Relaxed structures: Fm-3m CoSi2(111) on Pnma Ca2Si(100)

7 cells of CoSi2(111) on 2 of Ca2Si(100), with [12-3] along [010]; the film is strained by +4.6% and −3.1% in the plane and +0.1% along its normal. The learned potential PET-MAD placed the film on the substrate, for up to three pairs of terminations. DFT then relaxed up to 6 Å on each side of the interface, with the rest of the substrate held and the rest of the film rigid, and the same atoms of each slab alone.

The interface (48 Ca, 28 Co and 80 Si atoms), relaxed in r2SCAN+rVV10:
156
Lattice="-9.618 0 0 -4.809 -8.9982 0 0 0 48" pbc="T T F"
Ca -8.418 -1.705 6.784
Ca -3.609 -1.705 6.784
Ca -8.423 -5.351 7.257
Ca -3.614 -5.351 7.257
Si -10.822 -3.446 7.901
Si -6.013 -3.446 7.901
Si -13.226 -8.049 8.315
Si -8.417 -8.049 8.315
Ca -6.011 -0.528 8.953
Ca -1.202 -0.528 8.953
Ca -10.818 -6.102 9.839
Ca -6.009 -6.102 9.839
Ca -8.412 -2.884 10.201
Ca -3.603 -2.884 10.201
Ca -13.225 -8.321 11.28
Ca -8.416 -8.321 11.28
Si -6.011 -0.936 11.939
Si -1.202 -0.936 11.939
Si -8.416 -5.436 11.986
Si -3.607 -5.436 11.986
Ca -10.82 -3.823 12.688
Ca -6.011 -3.823 12.688
Ca -10.82 -7.391 13.715
Ca -6.011 -7.391 13.715
Ca -8.416 -1.607 14.006
Ca -3.607 -1.607 14.006
Ca -8.416 -5.175 15.032
Ca -3.607 -5.175 15.032
Si -10.82 -3.563 15.734
Si -6.011 -3.563 15.734
Si -13.225 -8.062 15.781
Si -8.416 -8.062 15.781
Ca -6.011 -0.676 16.483
Ca -1.202 -0.676 16.483
Ca -10.82 -6.106 17.51
Ca -6.011 -6.106 17.51
Ca -8.416 -2.892 17.8
Ca -3.607 -2.892 17.8
Ca -13.225 -8.322 18.827
Ca -8.416 -8.322 18.827
Si -6.011 -0.936 19.529
Si -1.202 -0.936 19.529
Si -8.416 -5.436 19.576
Si -3.607 -5.436 19.576
Ca -10.82 -3.823 20.278
Ca -6.011 -3.823 20.278
Ca -10.82 -7.391 21.304
Ca -6.011 -7.391 21.304
Ca -8.416 -1.607 21.595
Ca -3.607 -1.607 21.595
Ca -8.416 -5.175 22.622
Ca -3.607 -5.175 22.622
Si -8.438 -7.995 23.242
Si -13.261 -8.077 23.303
Si -10.82 -3.563 23.324
Si -6.011 -3.563 23.324
Ca -5.975 -0.713 23.919
Ca -1.327 -0.671 24.03
Ca -5.931 -6.155 25.025
Ca -10.788 -6.493 25.072
Ca -8.448 -2.994 25.516
Ca -3.727 -2.914 25.576
Ca -13.348 -8.627 26.3
Si -3.502 -5.666 26.789
Si -1.143 -1.456 26.826
Si -5.79 -0.584 26.76
Ca -11.175 -3.88 28.447
Ca -3.355 -0.204 28.413
Ca -5.502 -6.488 28.742
Ca -6.28 -2.658 28.688
Ca -11.484 -7.563 28.761
Si -8.074 -5.056 28.786
Si -7.855 -6.934 30.5
Si -13.913 -8.357 30.649
Si -8.536 -3.178 30.554
Si -4.891 -4.402 30.706
Si -2.204 -1.848 30.697
Si -5.646 -0.559 30.714
Si -11.145 -5.665 30.893
Co -7.053 -4.855 31.071
Co -6.44 -8.672 31.191
Co -7.764 -1.076 31.21
Co -3.634 -6.206 31.276
Co -4.313 -2.311 31.254
Co -9.831 -7.469 31.363
Co -10.53 -3.559 31.402
Si -5.774 -6.601 32.01
Si -6.438 -2.779 32.02
Si -9.86 -1.419 32.05
Si -11.932 -7.955 32.083
Si -9.103 -5.308 32.077
Si -2.992 -4.039 32.12
Si -3.665 -0.203 32.09
Si -6.405 -8.7 33.529
Si -7.069 -4.851 33.493
Si -7.774 -1.03 33.544
Si -9.834 -7.441 33.625
Si -3.66 -6.164 33.577
Si -4.338 -2.297 33.567
Si -10.516 -3.572 33.652
Co -11.939 -7.914 34.348
Co -5.771 -6.593 34.302
Co -9.141 -5.32 34.347
Co -6.436 -2.77 34.307
Co -9.868 -1.434 34.336
Co -3.008 -4.053 34.368
Co -3.673 -0.196 34.355
Si -14.05 -8.328 35.098
Si -7.842 -7.091 35.114
Si -11.268 -5.791 35.099
Si -5.116 -4.506 35.098
Si -8.525 -3.192 35.108
Si -2.349 -1.938 35.107
Si -5.788 -0.657 35.096
Si -11.941 -7.864 36.633
Si -5.758 -6.579 36.633
Si -9.193 -5.293 36.633
Si -3.01 -4.008 36.633
Si -6.445 -2.722 36.633
Si -9.88 -1.437 36.633
Si -3.697 -0.151 36.633
Co -14.046 -8.33 37.4
Co -7.863 -7.045 37.4
Co -11.298 -5.759 37.4
Co -5.115 -4.474 37.4
Co -8.55 -3.188 37.4
Co -2.367 -1.903 37.4
Co -5.802 -0.617 37.4
Si -6.522 -8.792 38.177
Si -9.957 -7.506 38.177
Si -3.774 -6.221 38.177
Si -7.209 -4.935 38.177
Si -10.644 -3.65 38.177
Si -4.461 -2.364 38.177
Si -7.896 -1.079 38.177
Si -14.043 -8.311 39.696
Si -7.86 -7.026 39.696
Si -11.295 -5.74 39.696
Si -5.112 -4.455 39.696
Si -8.547 -3.169 39.696
Si -2.364 -1.884 39.696
Si -5.799 -0.598 39.696
Co -6.517 -8.761 40.468
Co -9.952 -7.476 40.468
Co -3.769 -6.191 40.468
Co -7.204 -4.905 40.468
Co -10.639 -3.62 40.468
Co -4.456 -2.334 40.468
Co -7.891 -1.049 40.468
Si -12.038 -7.939 41.088
Si -5.855 -6.654 41.088
Si -9.29 -5.368 41.088
Si -3.107 -4.083 41.088
Si -6.543 -2.797 41.088
Si -9.977 -1.512 41.088
Si -3.794 -0.227 41.088

The strained slab of Fm-3m CoSi2(111) alone (28 Co and 56 Si atoms), relaxed in r2SCAN+rVV10:
84
Lattice="-9.618 0 0 -4.809 -8.9982 0 0 0 24" pbc="T T F"
Si -13.928 -8.31 6.776
Si -7.745 -7.024 6.776
Si -11.18 -5.739 6.776
Si -4.997 -4.453 6.776
Si -8.432 -3.168 6.776
Si -2.249 -1.882 6.776
Si -5.684 -0.597 6.776
Co -6.4 -8.77 7.425
Co -9.835 -7.484 7.425
Co -3.652 -6.199 7.425
Co -7.087 -4.913 7.425
Co -10.522 -3.628 7.425
Co -4.339 -2.343 7.425
Co -7.774 -1.057 7.425
Si -11.924 -7.939 8.174
Si -5.741 -6.653 8.174
Si -9.176 -5.368 8.174
Si -2.993 -4.083 8.174
Si -6.428 -2.797 8.174
Si -9.863 -1.512 8.174
Si -3.68 -0.226 8.174
Si -6.399 -8.751 9.694
Si -9.835 -7.466 9.694
Si -3.651 -6.18 9.694
Si -7.086 -4.895 9.694
Si -10.521 -3.609 9.694
Si -4.338 -2.324 9.694
Si -7.773 -1.039 9.694
Co -11.929 -7.933 10.476
Co -5.746 -6.648 10.476
Co -9.181 -5.362 10.476
Co -2.998 -4.077 10.476
Co -6.433 -2.791 10.476
Co -9.868 -1.506 10.476
Co -3.685 -0.221 10.476
Si -14.033 -8.4 11.222
Si -7.85 -7.114 11.222
Si -11.285 -5.829 11.222
Si -5.102 -4.543 11.222
Si -8.537 -3.258 11.222
Si -2.354 -1.972 11.222
Si -5.789 -0.687 11.222
Si -11.942 -7.93 12.763
Si -5.759 -6.644 12.763
Si -9.194 -5.359 12.763
Si -3.011 -4.073 12.763
Si -6.446 -2.788 12.763
Si -9.881 -1.502 12.763
Si -3.698 -0.217 12.763
Co -14.047 -8.396 13.53
Co -7.864 -7.11 13.53
Co -11.299 -5.825 13.53
Co -5.116 -4.539 13.53
Co -8.551 -3.254 13.53
Co -2.368 -1.968 13.53
Co -5.803 -0.683 13.53
Si -6.523 -8.857 14.307
Si -9.958 -7.572 14.307
Si -3.775 -6.286 14.307
Si -7.21 -5.001 14.307
Si -10.645 -3.716 14.307
Si -4.462 -2.43 14.307
Si -7.897 -1.145 14.307
Si -14.044 -8.377 15.826
Si -7.861 -7.091 15.826
Si -11.296 -5.806 15.826
Si -5.113 -4.52 15.826
Si -8.548 -3.235 15.826
Si -2.365 -1.949 15.826
Si -5.8 -0.664 15.826
Co -6.518 -8.827 16.599
Co -9.953 -7.542 16.599
Co -3.77 -6.256 16.599
Co -7.205 -4.971 16.599
Co -10.64 -3.685 16.599
Co -4.457 -2.4 16.599
Co -7.892 -1.115 16.599
Si -12.039 -8.005 17.218
Si -5.856 -6.72 17.218
Si -9.291 -5.434 17.218
Si -3.108 -4.149 17.218
Si -6.543 -2.863 17.218
Si -9.978 -1.578 17.218
Si -3.795 -0.292 17.218
